Relaxed structures from a DFT study of Be on In's site in In2O3 (Ia-3)

They can include metastable forms and reference structures, such as a clean host or a free molecule. Learned potentials proposed many of the starting structures, and made any amorphous part.

A periodic cell (BeIn63O96, charge -1), relaxed in HSE06:
160
Lattice="-10.1395 0 10.1395 -10.1395 0 -10.1395 0 -10.1395 -10.1395" pbc="T T T"
O -8.937 -9.033 -16.762
O -11.707 -8.951 -16.328
In -10.131 -7.618 -15.559
In -7.552 -9.796 -15.164
O -13.642 -8.952 -14.093
O -8.985 -8.572 -14.014
O -11.245 -6.659 -14.022
O -6.188 -9.035 -13.476
In -14.866 -10.135 -12.674
In -9.783 -10.127 -12.663
In -12.675 -7.601 -12.679
In -7.605 -7.579 -12.664
In -10.484 -5.065 -12.679
Be -5.359 -9.738 -12.303
O -11.337 -9.026 -11.713
O -8.948 -6.173 -11.697
O -4.264 -8.817 -11.467
O -14.104 -8.563 -11.336
O -6.193 -6.603 -11.323
O -11.711 -6.272 -11.261
O -11.233 -3.526 -11.338
O -8.583 -8.927 -11.24
In -10.151 -7.593 -10.477
In -2.597 -9.874 -10.184
In -12.676 -9.789 -10.137
In -7.609 -5.4 -10.127
In -12.683 -4.716 -10.149
In -15.21 -7.59 -9.793
In -5.093 -7.648 -9.838
In -10.152 -2.535 -9.796
O -3.525 -6.302 -9.07
O -16.779 -8.942 -9.014
O -6.654 -8.939 -8.998
O -11.262 -8.575 -8.955
O -1.139 -8.59 -8.962
O -13.639 -6.27 -9.026
O -8.575 -3.87 -9.011
O -11.673 -1.19 -8.972
O -9.032 -6.629 -8.936
O -14.104 -3.514 -8.928
O -14.027 -9.016 -8.578
O -3.882 -9.042 -8.626
O -16.412 -6.182 -8.572
O -6.27 -6.196 -8.574
O -11.336 -3.962 -8.571
O -8.932 -1.115 -8.567
In -17.747 -7.607 -7.597
In -12.685 -7.615 -7.587
In -7.61 -7.595 -7.588
In -2.537 -7.624 -7.632
In -14.861 -5.068 -7.604
In -9.804 -5.069 -7.593
In -4.726 -5.09 -7.622
In -12.673 -2.54 -7.604
In -7.599 -2.533 -7.594
In -10.478 -0.002 -7.601
O -1.189 -6.205 -6.654
O -8.935 -9.029 -6.631
O -11.343 -6.188 -6.632
O -16.403 -3.953 -6.636
O -6.257 -3.962 -6.631
O -14.012 -1.105 -6.638
O -6.179 -8.576 -6.257
O -3.947 -6.665 -6.286
O -14.113 -6.62 -6.265
O -9.023 -3.5 -6.255
O -11.682 -8.974 -6.224
O -16.332 -8.583 -6.215
O -18.711 -6.266 -6.187
O -8.583 -6.262 -6.169
O -13.638 -3.869 -6.167
O -3.485 -3.924 -6.24
O -11.252 -1.574 -6.236
O -6.629 -1.198 -6.175
In -10.162 -7.622 -5.412
In -15.203 -2.535 -5.416
In -5.033 -2.549 -5.422
In -7.604 -9.796 -5.066
In -12.688 -5.432 -5.054
In -2.521 -5.422 -5.086
In -17.738 -4.729 -5.072
In -7.612 -4.715 -5.056
In -12.666 -0.349 -5.066
In -15.177 -7.646 -4.684
In -5.067 -7.603 -4.728
In -10.131 -2.539 -4.705
O -13.543 -8.833 -4.131
O -16.771 -6.276 -3.958
O -11.711 -3.878 -3.953
O -1.538 -3.904 -3.966
O -3.827 -1.709 -3.991
O -9.031 -8.575 -3.867
O -11.26 -6.646 -3.874
O -6.639 -6.259 -3.948
O -16.318 -3.501 -3.877
O -6.19 -3.498 -3.874
O -14.089 -1.563 -3.875
O -8.552 -1.177 -3.938
O -6.267 -9.012 -3.495
O -14.021 -6.177 -3.468
O -3.876 -6.191 -3.527
O -19.068 -3.957 -3.509
O -8.939 -3.932 -3.482
O -11.317 -1.115 -3.486
In -12.749 -7.708 -2.57
In -10.497 -5.089 -2.553
In -2.556 -2.518 -2.551
In -7.62 -7.596 -2.532
In -15.557 -5.059 -2.537
In -5.409 -5.056 -2.541
In -17.746 -2.53 -2.536
In -12.671 -2.534 -2.534
In -7.533 -2.465 -2.544
O -11.402 -9.04 -1.552
O -8.962 -6.179 -1.558
O -3.874 -4.007 -1.571
O -14.018 -3.938 -1.574
O -16.405 -1.104 -1.564
O -6.151 -0.88 -1.574
O -6.2 -6.609 -1.191
O -11.248 -3.517 -1.201
O -19.163 -1.561 -1.188
O -8.974 -1.557 -1.195
O -8.605 -8.94 -1.11
O -11.761 -6.306 -1.147
O -16.78 -3.863 -1.113
O -6.618 -3.795 -1.112
O -13.643 -1.186 -1.117
O -3.344 -1.396 -0.961
In -5.018 -2.471 -0.369
In -10.181 -7.602 -0.343
In -15.209 -2.529 -0.343
In -7.603 -5.39 -0.01
In -12.683 -4.745 -0.021
In -17.753 -0.341 0.005
In -7.592 -0.328 0.007
In -10.129 -2.539 0.328
O -8.571 -3.875 1.109
O -11.695 -1.204 1.089
O -9.03 -6.638 1.188
O -14.094 -3.525 1.173
O -16.327 -1.566 1.191
O -6.186 -1.564 1.183
O -11.331 -3.972 1.542
O -8.944 -1.12 1.563
In -9.797 -5.075 2.529
In -12.667 -2.545 2.52
In -7.599 -2.536 2.529
In -15.555 -0.005 2.54
In -10.486 -0.013 2.537
In -5.415 -0.002 2.531
O -14.015 -1.13 3.436
O -9.02 -3.509 3.867
O -11.255 -1.584 3.862
O -6.63 -1.194 3.95
In -12.715 -0.359 5.096
In -10.143 -2.535 5.409
O -8.553 -1.195 6.185
O -11.29 -1.118 6.633
In -9.809 -0.001 7.609

A periodic cell (BeIn63O96, charge -1), relaxed in DD-r2SCAN (23.2% exact exchange):
160
Lattice="-10.079 0 10.079 -10.079 0 -10.079 0 -10.079 -10.079" pbc="T T T"
O -8.88 -8.981 -16.66
O -11.637 -8.893 -16.226
In -10.07 -7.571 -15.463
In -7.506 -9.736 -15.073
O -13.56 -8.895 -14.01
O -8.934 -8.518 -13.926
O -11.175 -6.617 -13.934
O -6.153 -8.984 -13.402
In -14.778 -10.073 -12.597
In -9.726 -10.066 -12.586
In -12.6 -7.554 -12.602
In -7.559 -7.534 -12.587
In -10.421 -5.033 -12.602
Be -5.315 -9.69 -12.24
O -11.271 -8.973 -11.641
O -8.892 -6.133 -11.626
O -4.228 -8.761 -11.4
O -14.022 -8.51 -11.27
O -6.151 -6.565 -11.257
O -11.164 -3.502 -11.272
O -8.529 -8.871 -11.17
O -11.642 -6.235 -11.189
In -10.09 -7.547 -10.412
In -2.578 -9.811 -10.121
In -12.601 -9.73 -10.075
In -7.564 -5.367 -10.065
In -12.607 -4.686 -10.087
In -5.06 -7.6 -9.779
In -15.119 -7.543 -9.735
In -10.092 -2.517 -9.737
O -16.679 -8.884 -8.963
O -3.503 -6.264 -9.016
O -13.557 -6.233 -8.973
O -8.525 -3.844 -8.959
O -6.613 -8.882 -8.948
O -11.193 -8.523 -8.897
O -1.128 -8.536 -8.904
O -8.981 -6.589 -8.879
O -14.024 -3.49 -8.872
O -11.603 -1.181 -8.92
O -3.857 -8.988 -8.572
O -13.941 -8.964 -8.526
O -6.234 -6.155 -8.523
O -16.317 -6.14 -8.521
O -11.272 -3.939 -8.518
O -8.876 -1.103 -8.515
In -17.641 -7.56 -7.551
In -2.522 -7.576 -7.584
In -4.699 -5.058 -7.575
In -14.773 -5.036 -7.558
In -12.598 -2.521 -7.557
In -10.414 0 -7.554
In -12.61 -7.568 -7.54
In -7.565 -7.549 -7.543
In -9.747 -5.037 -7.546
In -7.554 -2.517 -7.548
O -8.88 -8.977 -6.591
O -1.185 -6.163 -6.612
O -11.279 -6.148 -6.59
O -16.307 -3.93 -6.595
O -6.223 -3.94 -6.592
O -13.927 -1.094 -6.597
O -11.613 -8.919 -6.182
O -16.232 -8.529 -6.183
O -6.14 -8.524 -6.222
O -14.033 -6.58 -6.227
O -3.927 -6.623 -6.248
O -3.466 -3.895 -6.197
O -8.973 -3.478 -6.218
O -11.182 -1.563 -6.201
O -18.6 -6.229 -6.146
O -8.533 -6.226 -6.128
O -13.557 -3.842 -6.127
O -6.591 -1.191 -6.134
In -10.103 -7.576 -5.377
In -15.113 -2.518 -5.382
In -5.006 -2.531 -5.387
In -2.507 -5.387 -5.054
In -7.559 -9.737 -5.035
In -12.613 -5.397 -5.022
In -17.633 -4.7 -5.04
In -7.567 -4.687 -5.025
In -12.59 -0.344 -5.035
In -15.089 -7.597 -4.657
In -5.037 -7.557 -4.699
In -10.07 -2.521 -4.676
O -13.463 -8.776 -4.105
O -3.815 -1.69 -3.957
O -16.672 -6.239 -3.936
O -6.6 -6.224 -3.927
O -11.641 -3.852 -3.932
O -1.531 -3.876 -3.943
O -8.502 -1.17 -3.918
O -8.979 -8.522 -3.841
O -11.192 -6.607 -3.846
O -16.219 -3.478 -3.85
O -6.151 -3.478 -3.85
O -14.008 -1.553 -3.848
O -6.232 -8.961 -3.473
O -3.851 -6.151 -3.505
O -18.953 -3.936 -3.485
O -8.883 -3.909 -3.458
O -11.253 -1.103 -3.463
O -13.935 -6.135 -3.445
In -9.751 -10.078 -2.514
In -12.674 -7.659 -2.548
In -7.573 -7.551 -2.516
In -10.434 -5.057 -2.536
In -15.464 -5.027 -2.52
In -5.377 -5.025 -2.525
In -17.641 -2.514 -2.519
In -12.595 -2.518 -2.517
In -2.541 -2.501 -2.534
In -7.486 -2.449 -2.529
O -3.849 -3.984 -1.561
O -13.933 -3.915 -1.563
O -16.309 -1.094 -1.554
O -6.116 -0.882 -1.567
O -11.329 -8.986 -1.542
O -8.906 -6.139 -1.548
O -6.159 -6.57 -1.186
O -11.178 -3.495 -1.195
O -19.051 -1.55 -1.182
O -8.923 -1.548 -1.189
O -8.55 -8.883 -1.1
O -11.691 -6.268 -1.136
O -16.68 -3.837 -1.102
O -6.58 -3.773 -1.102
O -13.561 -1.179 -1.106
O -3.324 -1.385 -0.952
In -4.99 -2.458 -0.366
In -10.118 -7.555 -0.34
In -15.118 -2.512 -0.339
In -7.557 -5.355 -0.009
In -12.607 -4.715 -0.019
In -17.646 -0.336 0.006
In -7.546 -0.325 0.008
In -10.069 -2.522 0.326
O -8.52 -3.848 1.101
O -11.626 -1.198 1.081
O -8.978 -6.597 1.184
O -14.013 -3.502 1.17
O -16.227 -1.555 1.187
O -6.147 -1.554 1.178
O -11.266 -3.949 1.534
O -8.889 -1.109 1.554
In -9.739 -5.042 2.516
In -12.592 -2.528 2.506
In -7.554 -2.519 2.515
In -15.461 -0.002 2.526
In -10.423 -0.012 2.523
In -5.382 0 2.517
O -13.929 -1.119 3.418
O -8.969 -3.486 3.844
O -11.186 -1.575 3.838
O -6.591 -1.188 3.93
In -12.64 -0.355 5.068
In -10.083 -2.518 5.378
O -8.503 -1.189 6.147
O -11.225 -1.108 6.594

A periodic cell (BeIn63O96, charge -1), relaxed in r2SCAN:
160
Lattice="-10.1569 0 10.1569 -10.1569 0 -10.1569 0 -10.1569 -10.1569" pbc="T T T"
O -8.949 -9.05 -16.789
O -11.728 -8.963 -16.354
In -10.148 -7.63 -15.583
In -7.563 -9.811 -15.188
O -13.664 -8.965 -14.117
O -9.002 -8.583 -14.035
O -11.263 -6.669 -14.044
O -6.196 -9.054 -13.502
In -14.891 -10.151 -12.695
In -9.8 -10.144 -12.683
In -12.697 -7.613 -12.699
In -7.617 -7.593 -12.685
In -10.503 -5.072 -12.699
Be -5.356 -9.765 -12.335
O -11.356 -9.04 -11.733
O -8.962 -6.182 -11.717
O -4.265 -8.836 -11.489
O -14.128 -8.575 -11.355
O -11.253 -3.527 -11.359
O -8.593 -8.941 -11.258
O -6.2 -6.616 -11.344
O -11.733 -6.281 -11.278
In -10.168 -7.605 -10.494
In -2.599 -9.886 -10.2
In -12.698 -9.804 -10.153
In -12.705 -4.722 -10.166
In -7.622 -5.409 -10.143
In -5.098 -7.66 -9.856
In -15.236 -7.602 -9.809
In -10.17 -2.537 -9.812
O -3.529 -6.311 -9.085
O -16.809 -8.955 -9.03
O -6.666 -8.953 -9.016
O -11.28 -8.587 -8.967
O -1.14 -8.602 -8.975
O -13.66 -6.279 -9.042
O -8.589 -3.875 -9.027
O -11.695 -1.189 -8.988
O -9.048 -6.641 -8.949
O -14.131 -3.516 -8.943
O -3.888 -9.056 -8.637
O -14.05 -9.032 -8.59
O -16.441 -6.19 -8.585
O -6.28 -6.206 -8.588
O -11.357 -3.968 -8.583
O -8.947 -1.114 -8.58
In -17.777 -7.619 -7.609
In -12.707 -7.626 -7.599
In -7.623 -7.607 -7.601
In -2.542 -7.635 -7.643
In -14.886 -5.075 -7.617
In -9.821 -5.076 -7.605
In -4.735 -5.097 -7.633
In -12.695 -2.541 -7.616
In -7.612 -2.536 -7.606
In -10.495 0 -7.612
O -1.192 -6.213 -6.665
O -8.95 -9.044 -6.643
O -11.364 -6.196 -6.642
O -16.432 -3.959 -6.647
O -6.269 -3.969 -6.643
O -14.036 -1.104 -6.649
O -6.189 -8.588 -6.269
O -3.956 -6.675 -6.295
O -14.14 -6.632 -6.274
O -9.04 -3.503 -6.265
O -11.705 -8.989 -6.231
O -16.358 -8.593 -6.229
O -18.743 -6.276 -6.195
O -8.597 -6.273 -6.177
O -13.66 -3.874 -6.176
O -3.491 -3.925 -6.245
O -11.27 -1.576 -6.247
O -6.641 -1.199 -6.183
In -10.18 -7.634 -5.419
In -5.042 -2.55 -5.427
In -15.229 -2.537 -5.424
In -7.617 -9.811 -5.074
In -12.71 -5.44 -5.061
In -2.526 -5.43 -5.093
In -17.769 -4.736 -5.079
In -7.625 -4.722 -5.063
In -12.687 -0.348 -5.073
In -15.205 -7.656 -4.692
In -5.076 -7.615 -4.735
In -10.148 -2.541 -4.712
O -13.569 -8.847 -4.133
O -16.802 -6.286 -3.966
O -6.652 -6.27 -3.956
O -11.732 -3.883 -3.961
O -1.546 -3.905 -3.973
O -3.854 -1.69 -3.98
O -9.047 -8.587 -3.872
O -11.281 -6.66 -3.876
O -16.346 -3.503 -3.881
O -6.198 -3.502 -3.88
O -14.114 -1.567 -3.879
O -8.567 -1.178 -3.946
O -6.279 -9.029 -3.499
O -14.044 -6.183 -3.471
O -3.882 -6.199 -3.53
O -19.102 -3.964 -3.512
O -8.952 -3.938 -3.483
O -11.338 -1.114 -3.489
In -12.774 -7.718 -2.567
In -10.515 -5.097 -2.557
In -2.562 -2.52 -2.556
In -7.632 -7.609 -2.535
In -15.584 -5.065 -2.54
In -5.419 -5.064 -2.544
In -17.778 -2.533 -2.539
In -12.692 -2.538 -2.537
In -7.543 -2.467 -2.547
O -11.416 -9.055 -1.555
O -8.977 -6.188 -1.561
O -3.88 -4.011 -1.575
O -14.042 -3.944 -1.576
O -16.434 -1.104 -1.567
O -6.156 -0.887 -1.581
O -6.209 -6.622 -1.193
O -11.265 -3.521 -1.203
O -19.198 -1.564 -1.19
O -8.99 -1.561 -1.197
O -8.616 -8.954 -1.11
O -11.784 -6.315 -1.147
O -16.81 -3.868 -1.113
O -6.631 -3.804 -1.111
O -13.664 -1.187 -1.117
O -3.347 -1.396 -0.962
In -5.027 -2.475 -0.371
In -10.198 -7.614 -0.343
In -15.235 -2.532 -0.342
In -7.616 -5.398 -0.009
In -12.705 -4.752 -0.019
In -17.783 -0.34 0.006
In -7.603 -0.329 0.007
In -10.146 -2.542 0.329
O -8.585 -3.88 1.112
O -11.717 -1.206 1.091
O -9.046 -6.65 1.192
O -14.119 -3.527 1.178
O -16.353 -1.568 1.196
O -6.195 -1.568 1.186
O -11.351 -3.978 1.547
O -8.958 -1.119 1.567
In -9.814 -5.082 2.535
In -12.689 -2.548 2.526
In -7.612 -2.539 2.534
In -15.581 -0.003 2.546
In -10.504 -0.012 2.542
In -5.424 0 2.536
O -14.037 -1.129 3.446
O -9.036 -3.512 3.875
O -11.274 -1.587 3.87
O -6.644 -1.196 3.959
In -12.738 -0.356 5.107
In -10.161 -2.538 5.419
O -8.569 -1.196 6.196
O -11.314 -1.117 6.645
In -9.826 0.001 7.623
